Relaxed structures: amorphous Al76B18Si6 oxide

A learned potential made each cell by melting and quenching, and DFT then relaxed it at 0 K.

A cell of the glass, with its volume free (Al29B7O58Si2), relaxed in r2SCAN+rVV10:
96
Lattice="10.0266 0 0 0 10.0266 0 0 0 10.0266" pbc="T T T"
O 8.838 4.866 0.136
O 1.716 0.35 0.166
O 6.417 0.207 0.272
Al 9.442 3.179 0.345
B 6.811 1.675 0.393
Al 3.196 4.707 0.357
O 6.194 7.64 0.384
O 8.852 8.872 0.565
O 8.131 2.084 0.836
Al 1.431 6.584 0.764
Al 4.639 6.98 1.266
O 2.519 3.34 1.498
O 1.441 8.35 1.502
O 4.095 8.622 1.45
Al 2.685 9.714 1.542
O 3.92 0.965 1.638
O 6.027 2.16 1.561
Al 4.222 2.663 1.559
O 2.963 6.023 1.687
Al 5.357 9.89 1.802
Al 8.918 5.234 1.926
O 9.946 3.654 2.015
O 0.333 6.271 2.098
Al 8.297 8.351 2.148
O 7.92 6.689 2.376
Al 7.368 2.617 2.675
O 6.931 9.324 2.698
O 5.146 6.209 2.82
Al 1.453 3.482 2.856
O 7.565 4.364 2.851
O 4.382 3.732 3.075
Al 0.91 7.606 3.196
O 9.535 8.853 3.321
O 2.186 10.013 3.277
Al 3.487 5.737 3.515
Al 6.787 5.931 3.502
O 8.567 1.655 3.627
O 4.957 9.588 3.747
O 2.628 7.474 3.888
O 1.992 4.767 3.951
O 1.237 2.075 4.107
O 5.982 2.381 4.117
B 6.272 9.059 4.051
B 4.719 2.984 4.16
B 1.995 0.922 4.25
Al 8.73 10.013 4.35
O 6.448 7.693 4.462
Al 3.449 8.96 4.471
O 0.238 6.728 4.662
Al 9.461 2.352 5.045
O 7.064 9.943 5.024
O 3.863 2.759 5.186
O 9.743 4.067 5.334
O 6.986 5.483 5.322
O 4.281 5.585 5.327
O 2.68 0.447 5.389
Al 1.099 5.207 5.436
Al 6.529 1.546 5.56
Al 5.658 6.747 5.746
O 9.572 0.722 5.78
B 9.907 7.209 5.911
O 4.343 8.309 5.875
O 7.819 2.64 6.013
O 9.191 8.304 6.141
Al 8.126 4.393 6.178
B 3.781 4.82 6.436
Al 3.603 1.59 6.473
O 2.416 4.94 6.681
O 5.336 1.238 6.824
O 0.4 6.325 6.825
Al 9.085 9.708 7.152
O 4.643 4.175 7.285
O 5.481 7.013 7.515
Si 4.201 8.128 7.491
O 2.55 1.581 7.847
O 8.589 4.692 7.781
O 2.812 7.487 7.812
Al 1.586 6.311 8.131
O 7.541 9.583 8.062
Al 5.964 0.459 8.413
O 4.626 9.355 8.41
O 0.293 10.006 8.368
Al 5.493 3.603 8.712
Si 1.343 1.238 8.833
O 7.848 6.784 8.819
B 8.103 5.293 8.927
O 6.407 2.104 9.037
Al 6.005 6.4 9.116
O 0.455 2.496 9.203
O 6.667 4.793 9.16
O 0.745 7.4 9.332
O 1.782 5.252 9.542
Al 7.526 8.431 9.504
O 4.427 5.99 9.817
O 4.329 3.415 9.976
Al 0.508 8.981 9.983

A cell of the glass, with its volume free (Al29B7O60Si3), relaxed in r2SCAN+rVV10:
99
Lattice="10.2119 0 0 0 10.2119 0 0 0 10.2119" pbc="T T T"
O 7.191 1.423 0.013
Al 9.034 1.742 0.01
O 8.64 7.874 0.013
O 3.542 3.196 0.147
Al 4.734 6.678 0.177
O 5.961 7.858 0.183
Al 2.007 2.218 0.326
O 1.294 8.428 0.326
O 9.974 5.609 0.43
Si 8.544 6.254 0.383
O 9.63 0.139 0.672
Al 1.338 5.119 0.82
O 3.501 9.095 1.051
O 8.555 2.79 1.44
O 1.387 3.534 1.474
O 5.145 1.355 1.633
Al 6.88 1.946 1.72
Al 4.409 2.99 1.671
O 7.711 5.901 1.703
O 2.381 1.279 1.773
O 2.195 6.311 1.816
O 4.764 5.962 1.903
Al 2.093 8.168 1.906
Al 3.829 0.294 2.022
O 6.057 3.584 1.97
Al 9.906 0.108 2.431
Al 6.318 5.254 2.468
O 7.656 0.576 2.597
O 0.965 9.151 2.841
O 0.148 1.667 3.016
Al 1.72 2.616 3
Al 9.35 3.098 2.972
Al 3.462 6.257 3.1
O 3.5 3.083 3.19
B 7.668 9.655 3.319
O 3.211 7.954 3.382
O 6.578 8.864 3.642
O 0.406 4.149 3.679
O 8.968 9.297 3.704
O 3.822 0.312 3.782
O 0.503 6.77 4.068
O 6.29 5.45 4.234
O 8.164 2.977 4.25
Al 0.294 8.462 4.391
Al 3.791 1.924 4.658
O 3.639 5.589 4.72
Al 3.32 9.098 4.704
O 1.941 2.145 4.821
Si 0.348 5.35 4.811
Si 6.385 8.702 5.245
O 5.078 3.022 5.303
B 8.497 2.418 5.431
Al 7.512 5.672 5.476
O 1.674 9.158 5.455
Al 5.004 4.752 5.553
O 9.14 5.256 5.575
O 4.818 8.455 5.581
B 1.005 1.93 5.799
O 9.846 2.034 5.759
O 7.515 7.507 5.765
O 1.532 5.145 5.9
O 7.076 9.965 5.892
B 2.815 5.717 6.073
O 4.199 0.898 6.15
O 9.777 8.166 6.166
O 7.535 2.097 6.367
O 2.818 7.148 6.487
B 8.513 8.142 6.63
Al 5.534 2.064 6.747
O 6.441 4.991 6.692
O 1.554 1.525 7.021
O 3.733 4.973 6.965
Al 1.261 8.26 7.03
Al 7.761 0.494 7.321
Al 4.235 7.91 7.306
Al 3.257 1.011 7.668
O 5.783 7.447 7.819
O 8.125 8.714 7.825
O 4.142 2.587 7.926
O 3.352 9.347 7.925
O 6.21 0.982 8.135
O 1.111 6.978 8.28
O 0.608 9.455 8.314
Al 0.577 1.036 8.411
O 8.991 1.062 8.428
Al 6.484 4.917 8.456
O 6.667 3.215 8.752
Al 3.704 4.136 8.75
B 2.146 6.475 8.934
Al 7.015 7.781 9.035
B 6.628 1.923 9.09
O 7.696 5.96 9.168
O 2.407 0.83 9.33
O 3.29 7.255 9.321
O 2.213 5.146 9.39
O 5.018 5.203 9.384
Al 2.694 9.181 9.639
O 0.445 2.313 9.655
Al 9.998 8.912 9.851

A cell of the glass, with its volume free (Al29B7O58Si2), relaxed in r2SCAN+rVV10:
96
Lattice="10.0789 0 0 0 10.0789 0 0 0 10.0789" pbc="T T T"
O 4.823 9.929 0.006
Al 9.094 6.701 0.054
Al 2.504 4.677 0.314
O 2.304 8.79 0.298
Al 3.164 0.275 0.507
O 0.052 0.521 0.593
O 7.447 0.659 0.699
Al 6.344 6.708 0.681
O 6.113 3.216 0.828
Al 0.558 8.799 0.759
B 4.743 3.421 0.939
O 7.992 5.83 1.252
O 0.264 7.076 1.32
Al 6.106 9.915 1.257
O 6.748 8.247 1.613
O 2.344 5.307 1.884
O 5.36 5.809 1.926
O 3.212 0.694 2.222
Al 0.4 0.938 2.235
O 1.336 2.416 2.328
O 4.298 3.286 2.278
B 8.332 5.254 2.443
Al 0.93 6.001 2.518
O 9.653 4.769 2.644
O 0.833 9.344 2.614
Al 5.705 4.304 3.012
O 3.452 8.055 3.05
O 5.639 9.956 3.019
Al 2.959 2.392 3.114
O 9.267 1.755 3.246
Al 4.587 6.707 3.291
O 7.381 5.174 3.431
Al 6.854 8.683 3.365
Al 0.265 3.3 3.522
Al 3.944 9.848 3.622
O 6.449 2.872 3.795
O 8.351 7.673 3.942
Al 1.722 8.371 3.861
O 1.12 6.724 4.085
O 5.936 7.466 4.247
O 4.726 5.193 4.279
O 8.175 9.885 4.255
O 1.866 3.517 4.373
B 8.999 8.794 4.447
O 3.777 1.452 4.464
Si 8.696 1.47 4.792
Al 7.355 6.387 4.839
O 9.125 3.296 4.924
O 2.78 9.206 5.048
B 6.336 2.635 5.09
O 0.086 8.692 5.095
O 9.083 5.595 5.333
O 9.917 1.108 5.735
O 7.229 1.622 5.66
B 8.949 4.306 5.835
Al 0.028 7.018 5.815
B 3.831 1.427 5.892
O 5.548 3.222 6.004
Al 5.077 4.894 6.003
Al 2.274 3.614 6.073
O 4.766 0.601 6.449
O 6.549 5.837 6.357
O 2.921 2.124 6.598
O 3.447 4.939 6.645
O 1.577 7.142 6.693
Al 2.484 8.745 6.742
O 8.675 7.401 6.963
O 8.53 4.096 7.1
O 1.049 4.389 7.113
Al 6.317 0.928 7.196
Al 0.223 0.677 7.339
Al 2.13 5.726 7.511
O 1.451 9.683 7.658
O 6.567 9.304 7.818
Al 7.748 5.777 7.872
O 3.717 8.25 7.929
O 8.754 0.295 8.142
O 0.524 2.118 8.319
Al 8.253 8.591 8.266
O 6.34 2.059 8.48
Al 9.835 3.857 8.472
Al 5.22 8.735 8.738
O 6.651 4.761 8.891
O 9.384 5.519 8.899
O 2.409 6.03 9.209
O 7.398 7.152 9.219
B 1.511 2.346 9.29
Si 6.864 3.259 9.398
Al 3.193 7.539 9.539
O 9.518 8.33 9.534
O 8.508 2.923 9.579
O 2.476 1.555 9.696
O 1.228 3.646 9.745
Al 8.715 1.114 9.754
O 4.91 7.349 9.864
O 3.974 3.845 10.032

A cell of the glass, with its volume free (Al29B7O60Si3), relaxed in r2SCAN+rVV10:
99
Lattice="10.2416 0 0 0 10.2416 0 0 0 10.2416" pbc="T T T"
O 6.049 2.667 0.108
O 7.776 7.476 0.071
Al 0.759 5.26 0.232
Al 7.844 5.795 0.64
O 4.321 6.583 0.555
Al 7.773 9.283 0.605
O 9.507 9.764 0.752
O 0.805 1.656 0.86
O 3.454 3.443 0.88
O 9.534 5.611 1.188
O 7.322 0.745 1.492
Si 6.643 2.203 1.528
O 1.568 5.101 1.792
Al 0.131 0.505 2.035
O 6.7 6.045 2.094
Al 4.907 6.297 2.109
O 7.098 8.747 2.137
Si 2.763 4.023 2.219
O 7.436 3.35 2.289
O 5.447 2.028 2.722
Al 0.195 5.848 2.832
O 3.421 0.777 2.885
O 3.814 5.093 2.951
Al 7.487 7.345 3.04
O 1.086 9.56 3.016
B 4.705 0.874 3.126
O 9.886 1.717 3.217
O 9.189 7.079 3.321
Al 7.283 10.139 3.261
O 2.065 3.227 3.417
O 4.379 7.399 3.432
O 1.378 6.917 3.73
O 5.478 10.099 3.694
O 8.937 9.661 3.831
Al 6.876 2.888 3.934
Al 2.326 0.082 4.03
Al 0.066 8.379 4.007
O 10.035 4.618 4.139
Al 3.03 6.391 4.07
Al 0.566 2.83 4.224
O 7.502 1.324 4.342
O 6.779 7.947 4.543
Al 4.977 8.605 4.606
O 7.758 4.257 4.733
Al 9.207 0.96 4.79
B 8.929 4.935 4.932
O 3.242 9.217 5.047
O 1.288 1.1 5.076
O 5.83 3.271 5.364
O 9.63 2.527 5.628
O 6.087 5.684 5.609
O 3.735 1.776 5.686
O 3.32 5.888 5.732
B 6.641 4.376 5.798
O 0.098 8.632 5.756
O 8.81 5.93 5.892
Al 7.39 7.117 5.985
O 4.893 8.041 6.344
Al 2.273 1.568 6.468
Al 5.138 2.098 6.556
O 9.08 0.367 6.667
Al 3.346 8.85 6.808
B 9.527 9.14 6.751
O 5.944 0.598 6.855
B 2.641 6.131 6.948
Al 5.07 6.361 6.886
O 8.179 8.499 6.866
O 1.63 3.04 7.134
O 7.161 4.158 7.117
O 2.16 7.532 7.106
O 1.369 5.442 7.271
Al 9.457 2.207 7.389
B 0.905 4.146 7.391
O 2.625 0.143 7.572
Al 7.418 0.337 7.641
O 9.779 4.011 7.646
O 6.762 6.697 7.71
Al 8.41 5.214 7.829
O 3.745 5.966 8.014
Al 0.686 7.211 8.089
O 10.193 8.947 8.14
O 7.879 1.985 8.245
O 5.005 3.003 8.186
O 9.312 6.596 8.419
Al 7.892 7.826 8.583
Al 6.753 3.295 8.719
O 3.828 8.606 8.785
O 0.179 1.522 8.853
O 7.503 9.562 9.086
Si 3.075 10.013 9.173
O 7.637 4.692 9.489
Al 3.358 6.982 9.474
Al 0.219 10.061 9.525
O 1.562 6.623 9.61
O 3.915 0.956 9.777
Al 4.318 2.612 9.845
O 0.838 3.675 9.784
B 0.617 2.354 9.976
O 1.799 9.588 10.014
